Relaxed structures from a DFT study of an adatom of P on free-standing monolayer 2H-MoTe2

They can include metastable forms and reference structures, such as a clean host or a free molecule. Learned potentials proposed many of the starting structures, and made any amorphous part.

A slab (Mo36PTe72, charge +1, net moment 2 μB), relaxed in r2SCAN+rVV10:
109
Lattice="21.2375 0 0 -10.6187 18.3922 0 0 0 20" pbc="T T F"
Te 3.531 2.04 7.633
Te 7.07 2.045 7.588
Te 10.619 2.046 7.563
Te 14.167 2.046 7.591
Te 17.705 2.04 7.638
Te -1.774 5.087 7.621
Te 1.772 5.088 7.618
Te 5.305 5.101 7.59
Te 8.848 5.109 7.56
Te 12.389 5.109 7.561
Te 15.931 5.1 7.594
Te -3.541 8.17 7.573
Te -0.001 8.15 7.598
Te 3.54 8.17 7.572
Te 7.081 8.174 7.565
Te 10.618 8.175 7.562
Te 14.156 8.173 7.566
Te -5.314 11.24 7.572
Te -1.772 11.238 7.571
Te 1.772 11.239 7.571
Te 5.313 11.241 7.573
Te 8.855 11.247 7.594
Te 12.381 11.247 7.595
Te -7.103 14.312 7.624
Te -3.562 14.317 7.597
Te 0.001 14.308 7.571
Te 3.562 14.318 7.599
Te 7.103 14.314 7.628
Te 10.618 14.313 7.64
Te -5.328 17.384 7.619
Te -1.773 17.373 7.57
Te 1.773 17.373 7.571
Te 5.328 17.386 7.625
Te -0.002 1.985 7.816
Te -8.9 17.397 7.814
Te 8.897 17.397 7.815
Mo 7.096 0 9.385
Mo 10.618 0.003 9.362
Mo 14.138 0.001 9.388
Mo 5.316 3.068 9.405
Mo 8.855 3.07 9.363
Mo 12.381 3.071 9.364
Mo 15.92 3.067 9.41
Mo -3.548 6.147 9.39
Mo 0 6.115 9.414
Mo 3.546 6.145 9.387
Mo 7.086 6.134 9.364
Mo 10.618 6.131 9.356
Mo 14.149 6.133 9.366
Mo -1.777 9.197 9.372
Mo 1.776 9.197 9.371
Mo 5.312 9.194 9.364
Mo 8.851 9.187 9.366
Mo 12.385 9.187 9.367
Mo 15.925 9.194 9.365
Mo -7.07 12.244 9.39
Mo 7.07 12.243 9.391
Mo -3.543 12.255 9.371
Mo 0 12.262 9.364
Mo 3.542 12.255 9.372
Mo 10.617 12.256 9.413
Mo -5.323 15.334 9.415
Mo -1.766 15.332 9.37
Mo 1.766 15.333 9.371
Mo 5.322 15.335 9.418
Mo 3.599 0.033 9.474
Mo 17.64 0.036 9.481
Mo 1.829 3.104 9.474
Mo 19.406 3.103 9.479
Mo 8.852 15.26 9.485
Mo 12.387 15.257 9.484
Mo 10.614 18.383 9.708
Te 10.617 2.047 11.159
Te 7.112 2.052 11.177
Te 14.122 2.053 11.18
Te 5.333 5.132 11.177
Te 8.856 5.113 11.157
Te 12.378 5.114 11.159
Te 15.903 5.133 11.18
Te -1.807 5.187 11.232
Te 1.806 5.185 11.231
Te -3.55 8.196 11.174
Te 0 8.194 11.172
Te 3.549 8.194 11.172
Te 7.082 8.171 11.161
Te 10.618 8.162 11.16
Te 14.155 8.172 11.161
Te -5.295 11.219 11.174
Te -1.766 11.242 11.164
Te 1.765 11.242 11.165
Te 5.294 11.219 11.175
Te 8.839 11.204 11.182
Te 12.398 11.205 11.181
Te -7.029 14.231 11.232
Te 7.029 14.229 11.233
Te -3.522 14.295 11.172
Te -0.001 14.301 11.164
Te 3.521 14.295 11.174
Te -5.223 17.365 11.229
Te -1.748 17.369 11.17
Te 1.744 17.369 11.172
Te 5.219 17.367 11.232
Te 3.604 2.081 11.267
Te 17.633 2.082 11.273
Te -0.001 2.307 11.311
Te 10.619 14.23 11.278
Te -8.605 17.228 11.329
Te 8.59 17.221 11.35
P 10.595 18.344 12.44

A slab (Mo36PTe72, charge +2, net moment 1 μB), relaxed in HSE06:
109
Lattice="21.0747 0 0 -10.5374 18.2512 0 0 0 20" pbc="T T F"
Te 7.015 2.036 7.621
Te 10.536 2.031 7.586
Te 14.056 2.03 7.606
Te 17.567 2.025 7.645
Te -1.762 5.041 7.642
Te 5.27 5.057 7.621
Te 8.782 5.071 7.579
Te 12.291 5.07 7.575
Te 15.805 5.061 7.606
Te -3.512 8.109 7.586
Te 0.003 8.078 7.623
Te 3.516 8.107 7.594
Te 7.026 8.109 7.587
Te 10.536 8.11 7.575
Te 14.047 8.11 7.577
Te -5.271 11.155 7.585
Te -1.758 11.152 7.592
Te 1.761 11.151 7.596
Te 5.276 11.158 7.595
Te 8.786 11.159 7.607
Te 12.285 11.158 7.608
Te -7.053 14.205 7.643
Te -3.541 14.215 7.624
Te 0 14.201 7.596
Te 3.538 14.21 7.619
Te 7.057 14.211 7.65
Te 10.537 14.201 7.645
Te -1.759 17.243 7.593
Te 1.763 17.241 7.594
Te 5.296 17.257 7.647
Te 3.508 2.026 7.659
Te 1.767 5.033 7.662
Te -5.295 17.266 7.66
Te 0.004 1.972 7.834
Te -8.827 17.268 7.836
Te 8.846 17.275 7.82
Mo 7.049 0.008 9.409
Mo 10.539 0.004 9.38
Mo 14.038 0.006 9.403
Mo 5.266 3.041 9.439
Mo 12.288 3.05 9.376
Mo 15.8 3.041 9.418
Mo 8.789 3.054 9.382
Mo -0.001 6.054 9.434
Mo 3.532 6.1 9.41
Mo 7.039 6.084 9.383
Mo 10.537 6.084 9.367
Mo 14.039 6.086 9.372
Mo 17.549 6.1 9.396
Mo -1.764 9.122 9.384
Mo 1.766 9.121 9.389
Mo 5.273 9.126 9.381
Mo 8.786 9.118 9.377
Mo 12.29 9.114 9.373
Mo 15.803 9.124 9.372
Mo 14.058 12.148 9.397
Mo -3.52 12.162 9.384
Mo -0.001 12.167 9.38
Mo 3.519 12.165 9.388
Mo 7.024 12.154 9.404
Mo 10.532 12.164 9.419
Mo -5.297 15.225 9.434
Mo -1.755 15.221 9.388
Mo 1.757 15.217 9.387
Mo 5.289 15.222 9.429
Mo 17.532 0.042 9.49
Mo 3.551 0.074 9.509
Mo 1.837 3.037 9.51
Mo 19.236 3.06 9.491
Mo 12.267 15.126 9.492
Mo 8.806 15.164 9.492
Mo 0.009 0.007 9.721
Te 7.068 2.042 11.195
Te 10.541 2.035 11.168
Te 14.014 2.04 11.186
Te -1.809 5.148 11.234
Te 1.806 5.143 11.237
Te 5.303 5.1 11.196
Te 8.797 5.079 11.171
Te 12.285 5.077 11.164
Te 15.776 5.096 11.18
Te -3.527 8.133 11.177
Te -0.001 8.127 11.181
Te 3.527 8.137 11.187
Te 7.033 8.112 11.169
Te 10.539 8.101 11.165
Te 14.045 8.109 11.162
Te -5.257 11.13 11.178
Te 5.26 11.139 11.183
Te 8.774 11.116 11.187
Te 12.301 11.115 11.18
Te -1.755 11.154 11.171
Te 1.754 11.156 11.173
Te -6.984 14.111 11.234
Te 6.993 14.135 11.232
Te -3.5 14.187 11.18
Te 0.001 14.193 11.173
Te 3.501 14.189 11.183
Te -5.18 17.244 11.237
Te -1.727 17.237 11.187
Te 1.739 17.238 11.182
Te 5.199 17.24 11.233
Te 3.587 2.071 11.322
Te 17.48 2.065 11.287
Te -0.017 2.323 11.327
Te 10.528 14.106 11.29
Te -8.532 17.076 11.323
Te 8.576 17.121 11.328
P 0.17 0.091 12.425

A slab (Mo36PTe72, charge +1, net moment 2 μB), relaxed in HSE06:
109
Lattice="21.0747 0 0 -10.5374 18.2512 0 0 0 20" pbc="T T F"
Te 3.529 2.032 7.082
Te 7.032 2.03 7.089
Te 10.537 2.028 7.099
Te 14.042 2.03 7.089
Te 17.546 2.032 7.081
Te -1.768 5.082 7.081
Te 1.768 5.082 7.081
Te 5.27 5.07 7.112
Te 8.783 5.071 7.087
Te 12.291 5.071 7.087
Te 15.804 5.07 7.112
Te -3.518 8.117 7.088
Te 0 8.1 7.118
Te 3.517 8.117 7.089
Te 7.027 8.112 7.087
Te 10.537 8.111 7.096
Te 14.047 8.112 7.087
Te -5.27 11.153 7.099
Te -1.757 11.152 7.091
Te 1.756 11.152 7.091
Te 5.269 11.153 7.099
Te 8.781 11.151 7.087
Te 12.292 11.151 7.087
Te -7.024 14.188 7.089
Te -3.514 14.196 7.091
Te 0 14.196 7.102
Te 3.514 14.196 7.092
Te 7.023 14.188 7.089
Te 10.537 14.194 7.112
Te -8.777 17.221 7.081
Te -5.28 17.243 7.119
Te -1.758 17.238 7.092
Te 1.757 17.238 7.092
Te 5.279 17.243 7.119
Te 8.776 17.221 7.082
Te 0 2.028 7.188
Mo 3.474 0.022 8.892
Mo 7.034 0.012 8.885
Mo 14.039 0.012 8.885
Mo 17.6 0.022 8.892
Mo 5.276 3.022 8.889
Mo 8.776 3.049 8.882
Mo 12.298 3.049 8.882
Mo 15.799 3.022 8.889
Mo 1.85 3.096 8.895
Mo 19.224 3.096 8.895
Mo 0 6.04 8.892
Mo -3.499 6.1 8.888
Mo 3.499 6.1 8.889
Mo 7.038 6.091 8.882
Mo 10.537 6.078 8.879
Mo 14.037 6.091 8.882
Mo -1.773 9.128 8.884
Mo 1.772 9.128 8.885
Mo 5.272 9.118 8.882
Mo 8.776 9.128 8.88
Mo 12.298 9.128 8.879
Mo 15.802 9.118 8.881
Mo -3.507 12.171 8.882
Mo 0 12.158 8.883
Mo 3.506 12.171 8.883
Mo 7.033 12.168 8.882
Mo 10.537 12.152 8.882
Mo 14.041 12.168 8.881
Mo -8.761 15.213 8.889
Mo -5.275 15.194 8.885
Mo -1.765 15.214 8.883
Mo 1.764 15.214 8.883
Mo 5.274 15.194 8.885
Mo 8.76 15.213 8.889
Mo 10.537 18.143 8.895
Mo 0 18.245 8.883
Te 0 2.028 10.49
Te 3.547 2.029 10.702
Te 7.04 2.03 10.681
Te 10.537 2.029 10.664
Te 14.034 2.03 10.68
Te 17.527 2.029 10.702
Te -1.775 5.099 10.702
Te 1.774 5.1 10.702
Te 5.278 5.075 10.66
Te 8.785 5.073 10.674
Te 12.289 5.073 10.674
Te 15.796 5.075 10.66
Te -3.522 8.124 10.68
Te -0.001 8.107 10.656
Te 3.521 8.124 10.68
Te 7.03 8.114 10.674
Te 10.537 8.111 10.662
Te 14.045 8.114 10.673
Te 8.781 11.148 10.674
Te 12.293 11.148 10.674
Te -5.27 11.153 10.664
Te -1.757 11.154 10.675
Te 1.756 11.154 10.675
Te 5.269 11.153 10.664
Te -7.019 14.181 10.68
Te -3.512 14.194 10.675
Te 0 14.195 10.663
Te 3.511 14.194 10.675
Te 7.018 14.181 10.681
Te 10.537 14.184 10.66
Te -8.765 17.207 10.702
Te -5.273 17.239 10.656
Te -1.756 17.237 10.675
Te 1.755 17.237 10.675
Te 5.272 17.24 10.656
Te 8.764 17.207 10.702
P 0.001 2.023 12.919

A slab (Mo36PTe72, charge +1), relaxed in HSE06:
109
Lattice="21.0747 0 0 -10.5374 18.2512 0 0 0 20" pbc="T T F"
Te 3.511 2.045 7.319
Te 7.02 2.037 7.304
Te 10.526 2.029 7.296
Te 14.03 2.026 7.295
Te 17.536 2.044 7.28
Te -1.757 5.072 7.32
Te 5.264 5.073 7.331
Te 8.772 5.077 7.307
Te 12.28 5.078 7.29
Te 15.798 5.088 7.294
Te -3.508 8.116 7.303
Te 0.011 8.09 7.339
Te 3.516 8.105 7.337
Te 7.021 8.114 7.325
Te 10.527 8.117 7.307
Te 14.044 8.122 7.296
Te -1.744 11.145 7.312
Te 1.77 11.146 7.33
Te -5.266 11.153 7.298
Te 5.276 11.154 7.336
Te 8.776 11.156 7.33
Te 12.283 11.154 7.303
Te -7.026 14.188 7.295
Te -3.504 14.191 7.293
Te 0.013 14.189 7.312
Te 3.536 14.197 7.339
Te 10.523 14.189 7.319
Te -8.767 17.23 7.265
Te -5.263 17.244 7.295
Te -1.754 17.236 7.299
Te 1.754 17.232 7.303
Te 5.267 17.238 7.322
Te 0.001 2.04 7.356
Te 1.769 5.044 7.354
Te 7.053 14.198 7.354
Te 8.771 17.231 7.357
Mo 3.501 0.002 9.081
Mo 7.028 0.007 9.086
Mo 10.537 0.001 9.088
Mo 14.038 0.001 9.096
Mo 17.531 0.07 9.106
Mo 5.273 3.036 9.114
Mo 8.777 3.045 9.091
Mo 19.243 3.036 9.105
Mo 12.279 3.051 9.08
Mo 15.784 3.055 9.076
Mo -3.519 6.094 9.095
Mo 0.003 6.051 9.129
Mo 3.517 6.081 9.132
Mo 7.026 6.084 9.111
Mo 10.534 6.087 9.09
Mo 14.036 6.092 9.079
Mo -5.269 9.126 9.087
Mo -1.759 9.118 9.104
Mo 1.763 9.119 9.123
Mo 5.273 9.124 9.123
Mo 8.781 9.125 9.111
Mo 12.289 9.129 9.091
Mo -3.51 12.168 9.087
Mo 0.007 12.164 9.105
Mo 3.522 12.165 9.123
Mo 7.029 12.165 9.132
Mo 10.544 12.167 9.113
Mo 14.046 12.162 9.085
Mo -8.787 15.219 9.081
Mo -5.265 15.208 9.076
Mo -1.755 15.208 9.087
Mo 1.761 15.216 9.104
Mo 5.297 15.224 9.129
Mo -10.476 18.216 9.076
Mo 1.791 3.017 9.152
Mo 8.82 15.192 9.151
Te -0.086 1.976 10.879
Te 3.551 1.999 10.914
Te 7.041 2.021 10.888
Te 10.535 2.031 10.875
Te 14.027 2.043 10.87
Te 17.491 2.071 10.906
Te -1.787 5.071 10.897
Te 1.769 5.067 10.921
Te 5.283 5.064 10.908
Te 8.789 5.067 10.887
Te 12.289 5.073 10.874
Te 15.782 5.084 10.87
Te -3.524 8.117 10.888
Te -0.006 8.103 10.9
Te 3.518 8.115 10.916
Te 7.033 8.108 10.905
Te 10.544 8.107 10.887
Te 14.047 8.113 10.874
Te 5.268 11.148 10.916
Te 8.793 11.144 10.908
Te 12.308 11.144 10.887
Te -5.268 11.155 10.874
Te -1.76 11.154 10.885
Te 1.754 11.155 10.905
Te -7.019 14.196 10.864
Te -3.513 14.196 10.872
Te -0.003 14.199 10.885
Te 3.516 14.205 10.901
Te 7.033 14.186 10.921
Te 10.582 14.176 10.913
Te -8.755 17.222 10.883
Te -5.266 17.233 10.864
Te -1.757 17.236 10.875
Te 1.745 17.245 10.888
Te 5.252 17.264 10.897
Te 8.783 17.337 10.88
P 20.14 0.54 12.735

A slab (Mo36PTe72, charge +1, net moment 2 μB), relaxed in HSE06:
109
Lattice="21.0747 0 0 -10.5374 18.2512 0 0 0 20" pbc="T T F"
Te 7.018 2.03 7.614
Te 10.536 2.03 7.594
Te 14.055 2.03 7.615
Te -1.761 5.057 7.64
Te 1.758 5.058 7.64
Te 5.263 5.064 7.626
Te 8.78 5.072 7.591
Te 12.293 5.072 7.591
Te 15.81 5.064 7.626
Te -3.515 8.113 7.603
Te -0.001 8.094 7.632
Te 3.512 8.113 7.603
Te 7.027 8.115 7.6
Te 10.536 8.114 7.598
Te 14.045 8.115 7.6
Te -5.275 11.158 7.609
Te -1.761 11.158 7.605
Te 1.759 11.158 7.605
Te 5.273 11.158 7.609
Te 8.791 11.163 7.637
Te 12.281 11.163 7.637
Te -3.542 14.211 7.633
Te -0.001 14.201 7.606
Te 3.54 14.211 7.633
Te -1.761 17.239 7.599
Te 1.759 17.239 7.599
Te 3.504 2.027 7.662
Te 17.568 2.027 7.663
Te -7.062 14.208 7.678
Te 7.06 14.208 7.678
Te 10.536 14.207 7.693
Te -5.293 17.254 7.658
Te 5.292 17.255 7.659
Te -0.001 1.972 7.844
Te -8.83 17.262 7.838
Te 8.828 17.262 7.838
Mo 7.047 0.006 9.408
Mo 10.536 0 9.384
Mo 14.025 0.006 9.409
Mo 5.279 3.039 9.428
Mo 8.784 3.049 9.385
Mo 12.288 3.049 9.385
Mo 15.794 3.038 9.428
Mo -3.513 6.105 9.411
Mo -0.001 6.066 9.433
Mo 3.51 6.105 9.411
Mo 7.034 6.089 9.389
Mo 10.536 6.082 9.381
Mo 14.039 6.089 9.389
Mo -5.271 9.125 9.392
Mo -1.767 9.133 9.396
Mo 1.765 9.132 9.396
Mo 5.268 9.125 9.392
Mo 8.784 9.117 9.397
Mo 12.288 9.117 9.397
Mo 7.015 12.143 9.423
Mo 14.057 12.144 9.423
Mo -3.517 12.166 9.4
Mo -0.001 12.17 9.391
Mo 3.515 12.166 9.4
Mo -5.286 15.218 9.448
Mo -1.757 15.218 9.396
Mo 1.755 15.218 9.396
Mo 5.283 15.218 9.449
Mo 3.559 0.041 9.499
Mo 17.515 0.041 9.5
Mo 1.825 3.096 9.489
Mo 19.247 3.096 9.49
Mo 10.536 12.167 9.455
Mo 8.803 15.152 9.536
Mo 12.269 15.152 9.536
Mo 10.536 18.214 9.705
Te 7.06 2.039 11.195
Te 10.536 2.032 11.171
Te 14.013 2.039 11.195
Te -1.79 5.145 11.249
Te 1.788 5.145 11.248
Te 5.288 5.093 11.188
Te 8.788 5.073 11.175
Te 12.285 5.073 11.175
Te 15.784 5.093 11.188
Te -3.521 8.133 11.193
Te -0.001 8.131 11.184
Te 3.519 8.133 11.192
Te 7.025 8.107 11.181
Te 10.536 8.095 11.182
Te 14.048 8.107 11.181
Te -5.251 11.131 11.197
Te 5.249 11.131 11.197
Te 8.769 11.113 11.21
Te 12.303 11.113 11.21
Te -1.753 11.159 11.185
Te 1.751 11.159 11.185
Te -3.495 14.19 11.196
Te -0.001 14.196 11.181
Te 3.493 14.189 11.196
Te -5.181 17.245 11.244
Te -1.733 17.24 11.189
Te 1.731 17.239 11.189
Te 5.179 17.245 11.244
Te 3.575 2.075 11.283
Te 17.498 2.075 11.284
Te -0.001 2.264 11.284
Te -6.975 14.112 11.254
Te 6.973 14.111 11.254
Te 10.536 14.12 11.324
Te -8.483 17.065 11.421
Te 8.479 17.063 11.423
P 10.535 18.047 12.409

A slab (Mo36PTe72, charge +1), relaxed in HSE06:
109
Lattice="21.0747 0 0 -10.5374 18.2512 0 0 0 20" pbc="T T F"
Te 7.011 2.031 7.646
Te 10.53 2.028 7.614
Te 14.051 2.023 7.627
Te -1.757 5.066 7.642
Te 8.778 5.069 7.614
Te 12.291 5.069 7.607
Te 15.809 5.065 7.626
Te -3.513 8.113 7.615
Te 0.004 8.091 7.647
Te 3.515 8.106 7.629
Te 7.026 8.108 7.628
Te 10.534 8.11 7.616
Te 14.044 8.114 7.612
Te -5.275 11.158 7.62
Te -1.761 11.157 7.621
Te 1.758 11.151 7.627
Te 5.273 11.15 7.633
Te 12.28 11.159 7.648
Te -0.006 14.197 7.624
Te -1.766 17.238 7.621
Te 1.753 17.235 7.619
Te 3.503 2.014 7.703
Te 17.571 2.016 7.677
Te 1.765 5.043 7.682
Te 5.263 5.053 7.659
Te 8.789 11.16 7.661
Te -7.066 14.211 7.699
Te -3.545 14.212 7.652
Te 3.531 14.2 7.653
Te 7.049 14.196 7.691
Te 10.538 14.201 7.707
Te 5.271 17.235 7.653
Te -5.309 17.26 7.701
Te 0.006 1.983 7.841
Te 8.822 17.248 7.851
Te -8.842 17.266 7.874
Mo 7.051 0.007 9.435
Mo 10.533 -0.001 9.404
Mo 8.784 3.049 9.411
Mo 12.287 3.043 9.4
Mo 15.79 3.047 9.429
Mo -3.515 6.099 9.417
Mo 3.519 6.103 9.441
Mo 7.035 6.081 9.418
Mo 10.537 6.08 9.401
Mo 14.044 6.086 9.398
Mo -1.764 9.129 9.41
Mo 1.764 9.126 9.419
Mo 5.268 9.121 9.419
Mo 8.785 9.112 9.42
Mo 12.289 9.114 9.412
Mo 15.804 9.125 9.402
Mo 7.011 12.144 9.447
Mo 14.055 12.137 9.435
Mo -3.519 12.164 9.415
Mo -0.004 12.167 9.41
Mo 3.513 12.158 9.422
Mo -1.76 15.215 9.417
Mo 1.748 15.212 9.415
Mo 3.494 18.245 9.422
Mo 17.483 0.005 9.495
Mo 5.271 3.03 9.468
Mo 1.826 3.064 9.534
Mo 19.273 3.108 9.486
Mo -0.006 6.069 9.452
Mo 10.543 12.162 9.471
Mo 8.796 15.129 9.543
Mo -5.286 15.215 9.472
Mo 5.275 15.215 9.461
Mo 3.538 0.043 9.557
Mo 12.266 15.153 9.556
Mo 21.066 0.007 9.714
Te 7.065 2.036 11.226
Te 10.541 2.03 11.192
Te 14.02 2.035 11.202
Te 5.291 5.091 11.222
Te 8.795 5.072 11.202
Te 12.292 5.07 11.188
Te 15.786 5.089 11.198
Te -3.523 8.127 11.2
Te -0.005 8.13 11.206
Te 3.518 8.133 11.22
Te 7.027 8.105 11.206
Te 10.541 8.093 11.201
Te 14.051 8.103 11.191
Te -5.252 11.126 11.21
Te 5.249 11.129 11.222
Te 8.772 11.113 11.228
Te 12.307 11.108 11.227
Te -1.756 11.154 11.2
Te 1.747 11.154 11.205
Te -3.496 14.183 11.217
Te -0.004 14.191 11.201
Te 3.489 14.185 11.213
Te -1.729 17.234 11.213
Te 1.733 17.237 11.204
Te 3.57 2.068 11.335
Te 17.5 2.066 11.263
Te -0.016 2.292 11.337
Te -1.796 5.146 11.261
Te 1.787 5.147 11.266
Te -6.978 14.099 11.27
Te 6.97 14.121 11.274
Te 10.531 14.114 11.34
Te -5.168 17.239 11.27
Te 5.179 17.231 11.267
Te 8.552 17.11 11.351
Te -8.415 17.015 11.509
P -10.39 18.148 12.393

A slab (Mo36PTe72, net moment 1 μB), relaxed in HSE06:
109
Lattice="21.0747 0 0 -10.5374 18.2512 0 0 0 20" pbc="T T F"
Te -0.007 2.04 7.092
Te 3.516 2.045 7.08
Te 7.022 2.027 7.115
Te 10.537 2.028 7.102
Te 14.049 2.028 7.103
Te 17.565 2.027 7.12
Te -1.758 5.076 7.102
Te 1.755 5.064 7.122
Te 5.269 5.076 7.102
Te 8.78 5.071 7.102
Te 12.293 5.07 7.11
Te 15.805 5.071 7.103
Te -3.512 8.112 7.113
Te 0 8.112 7.107
Te 3.511 8.112 7.106
Te 7.024 8.113 7.112
Te 10.536 8.112 7.103
Te 14.049 8.112 7.103
Te -5.265 11.149 7.102
Te -1.755 11.153 7.106
Te 1.756 11.154 7.114
Te 5.268 11.155 7.106
Te 8.777 11.15 7.102
Te 12.292 11.157 7.117
Te -7.015 14.183 7.088
Te -3.516 14.197 7.119
Te 0 14.194 7.105
Te 3.513 14.195 7.106
Te 7.031 14.2 7.124
Te 10.528 14.185 7.083
Te -5.251 17.233 7.082
Te -1.751 17.236 7.101
Te 1.756 17.236 7.112
Te 5.263 17.236 7.101
Te 8.768 17.237 7.09
Te -8.785 17.238 7.155
Mo 3.578 0.043 8.874
Mo 10.533 0.004 8.893
Mo 14.054 0.004 8.894
Mo 21.009 0.034 8.894
Mo 1.758 3.014 8.895
Mo 8.787 3.046 8.891
Mo 12.293 3.037 8.892
Mo 15.797 3.047 8.893
Mo -1.742 3.057 8.894
Mo 5.251 3.051 8.89
Mo -0.011 6.087 8.897
Mo 3.521 6.088 8.895
Mo 7.025 6.079 8.893
Mo 10.532 6.087 8.892
Mo 14.054 6.087 8.893
Mo 17.561 6.079 8.894
Mo -1.751 9.129 8.896
Mo 1.756 9.12 8.897
Mo 5.263 9.129 8.896
Mo 8.786 9.128 8.894
Mo 12.292 9.118 8.892
Mo 15.801 9.128 8.894
Mo -7.008 12.173 8.892
Mo -3.515 12.157 8.895
Mo -0.005 12.171 8.896
Mo 3.518 12.171 8.896
Mo 7.027 12.157 8.896
Mo 10.519 12.179 8.892
Mo 12.287 15.133 8.883
Mo -5.289 15.222 8.892
Mo -1.748 15.215 8.895
Mo 1.756 15.203 8.895
Mo 5.26 15.218 8.896
Mo 8.809 15.224 8.897
Mo -3.511 18.235 8.89
Mo 7.021 18.231 8.893
Te -8.775 17.236 10.555
Te -0.009 2.042 10.699
Te 3.519 2.028 10.696
Te 7.022 2.028 10.667
Te 10.536 2.029 10.682
Te 14.048 2.029 10.683
Te 17.562 2.027 10.668
Te -1.76 5.075 10.689
Te 1.757 5.062 10.67
Te 5.27 5.071 10.685
Te 8.781 5.069 10.683
Te 12.292 5.07 10.675
Te 15.804 5.07 10.683
Te -3.514 8.112 10.677
Te 0 8.111 10.687
Te 3.513 8.111 10.686
Te 7.025 8.112 10.677
Te 10.537 8.111 10.683
Te 14.048 8.112 10.683
Te -5.267 11.149 10.687
Te -1.757 11.154 10.686
Te 1.756 11.154 10.679
Te 5.269 11.154 10.686
Te 8.78 11.152 10.686
Te 12.292 11.156 10.668
Te -7.022 14.184 10.694
Te -3.519 14.2 10.67
Te 0 14.196 10.686
Te 3.513 14.196 10.686
Te 7.033 14.2 10.67
Te 10.538 14.188 10.702
Te -5.263 17.243 10.692
Te -1.754 17.239 10.684
Te 1.756 17.238 10.676
Te 5.263 17.238 10.688
Te 8.767 17.239 10.702
P -8.841 17.256 12.92

A slab (Mo36PTe72, net moment 3 μB), relaxed in HSE06:
109
Lattice="21.0747 0 0 -10.5374 18.2512 0 0 0 20" pbc="T T F"
Te -0.002 2.027 6.837
Te 3.513 2.026 6.824
Te 7.025 2.027 6.823
Te 10.537 2.027 6.823
Te 14.049 2.027 6.825
Te 17.565 2.027 6.837
Te -1.756 5.065 6.833
Te 1.755 5.071 6.825
Te 5.268 5.069 6.823
Te 8.781 5.069 6.821
Te 12.295 5.069 6.823
Te 15.807 5.071 6.825
Te -3.511 8.11 6.828
Te -0.001 8.11 6.828
Te 3.512 8.112 6.823
Te 7.025 8.112 6.821
Te 10.538 8.112 6.822
Te 14.051 8.112 6.823
Te -5.268 11.154 6.826
Te -1.756 11.153 6.826
Te 1.756 11.154 6.826
Te 5.268 11.154 6.823
Te 8.781 11.154 6.822
Te 12.295 11.154 6.823
Te -7.026 14.197 6.827
Te -3.513 14.196 6.826
Te 0.001 14.196 6.827
Te 3.514 14.197 6.827
Te 7.023 14.196 6.825
Te 10.539 14.196 6.825
Te -8.785 17.24 6.833
Te -5.271 17.238 6.828
Te -1.756 17.237 6.825
Te 1.758 17.238 6.828
Te 5.273 17.24 6.833
Te 8.781 17.24 6.837
Mo 0 0 8.627
Mo 3.512 0.001 8.616
Mo 7.025 0 8.612
Mo 10.537 0 8.612
Mo 14.051 0.001 8.616
Mo 17.563 0 8.627
Mo -1.756 3.042 8.627
Mo 1.763 3.045 8.611
Mo 5.27 3.041 8.611
Mo 8.781 3.042 8.61
Mo 12.293 3.041 8.611
Mo 15.8 3.045 8.612
Mo -3.512 6.082 8.617
Mo 0 6.083 8.617
Mo 3.513 6.085 8.611
Mo 7.026 6.084 8.608
Mo 10.537 6.084 8.609
Mo 14.05 6.085 8.611
Mo -5.269 9.125 8.612
Mo -1.756 9.126 8.614
Mo 1.757 9.126 8.612
Mo 5.269 9.125 8.61
Mo 8.781 9.125 8.608
Mo 12.294 9.125 8.61
Mo -7.025 12.167 8.612
Mo -3.512 12.167 8.613
Mo 0 12.167 8.613
Mo 3.513 12.167 8.612
Mo 7.024 12.166 8.61
Mo 10.538 12.166 8.61
Mo -8.782 15.21 8.616
Mo -5.269 15.209 8.614
Mo -1.756 15.21 8.613
Mo 1.757 15.209 8.614
Mo 5.27 15.209 8.616
Mo 8.781 15.202 8.611
Te 0.007 2.032 10.408
Te 3.517 2.03 10.401
Te 7.026 2.029 10.398
Te 10.536 2.029 10.398
Te 14.046 2.03 10.401
Te 17.556 2.032 10.408
Te -1.756 5.074 10.409
Te 1.761 5.072 10.401
Te 5.27 5.071 10.396
Te 8.781 5.07 10.396
Te 12.292 5.071 10.397
Te 15.802 5.072 10.402
Te -3.513 8.113 10.401
Te 0.002 8.113 10.401
Te 3.514 8.112 10.398
Te 7.026 8.111 10.396
Te 10.537 8.111 10.396
Te 14.048 8.112 10.399
Te -5.269 11.153 10.4
Te -1.756 11.154 10.401
Te 1.757 11.153 10.399
Te 5.269 11.152 10.398
Te 8.781 11.152 10.396
Te 12.293 11.152 10.398
Te -7.024 14.194 10.401
Te -3.512 14.195 10.401
Te 0 14.195 10.401
Te 3.512 14.194 10.401
Te 7.025 14.191 10.401
Te 10.538 14.191 10.401
Te -8.777 17.235 10.408
Te -5.267 17.238 10.401
Te -1.756 17.238 10.4
Te 1.755 17.238 10.401
Te 5.265 17.235 10.408
Te 8.781 17.23 10.408
P 19.316 1.015 13.179
